Relaxed surfaces of BaSr2Sn2O7 (P42/mnm)

Miller indices refer to the conventional cell with roughly a = 5.8 Å, c = 20.9 Å. A slab's termination, or an adsorbate's site, needn't be the most stable one. Unless it was free, the lattice is the bulk crystal's, which may come from another functional.

A (001) slab with H added as an adsorbate (Ba4HO28Sn8Sr8, net moment 0.4 μB), relaxed in r2SCAN with the first 38 atoms held:
49
Lattice="5.8104 0 0 0 5.8104 0 0 0 34.3918" pbc="T T F"
O 1.224 1.224 6.673
O 4.586 4.586 6.673
Sr 4.484 1.327 6.924
Sr 1.327 4.484 6.924
O 2.905 2.905 8.426
O 2.905 0 8.686
Sn 1.463 1.463 8.669
O 0 2.905 8.686
Sn 4.348 4.348 8.669
O 0 0 8.917
Ba 4.367 1.443 10.772
O 1.587 1.587 10.762
O 4.223 4.223 10.762
Ba 1.443 4.367 10.772
O 0 0 12.644
O 2.905 0 12.843
Sn 1.459 1.459 12.848
O 0 2.905 12.843
Sn 4.351 4.351 12.848
O 2.905 2.905 13.061
Sr 4.43 1.38 14.636
Sr 1.38 4.43 14.636
O 1.282 1.282 14.872
O 4.529 4.529 14.872
O 4.187 1.624 17.02
O 1.624 4.187 17.02
Sr 1.525 1.525 17.256
Sr 4.286 4.286 17.256
O 0 0 18.831
O 2.905 0 19.048
Sn 4.364 1.446 19.044
O 0 2.905 19.048
Sn 1.446 4.364 19.044
O 2.905 2.905 19.248
O 4.492 1.318 21.13
Ba 1.462 1.462 21.119
Ba 4.349 4.349 21.119
O 1.318 4.492 21.13
O 2.915 2.896 23.09
Sn 4.364 1.446 23.176
O 2.897 0.037 23.316
O 5.774 2.913 23.315
Sn 1.425 4.386 23.283
O 5.778 0.032 23.604
Sr 1.516 1.625 25.052
Sr 4.183 4.295 25.051
O 1.689 4.121 25.277
O 4.051 1.756 25.431
H 4.472 1.347 26.21
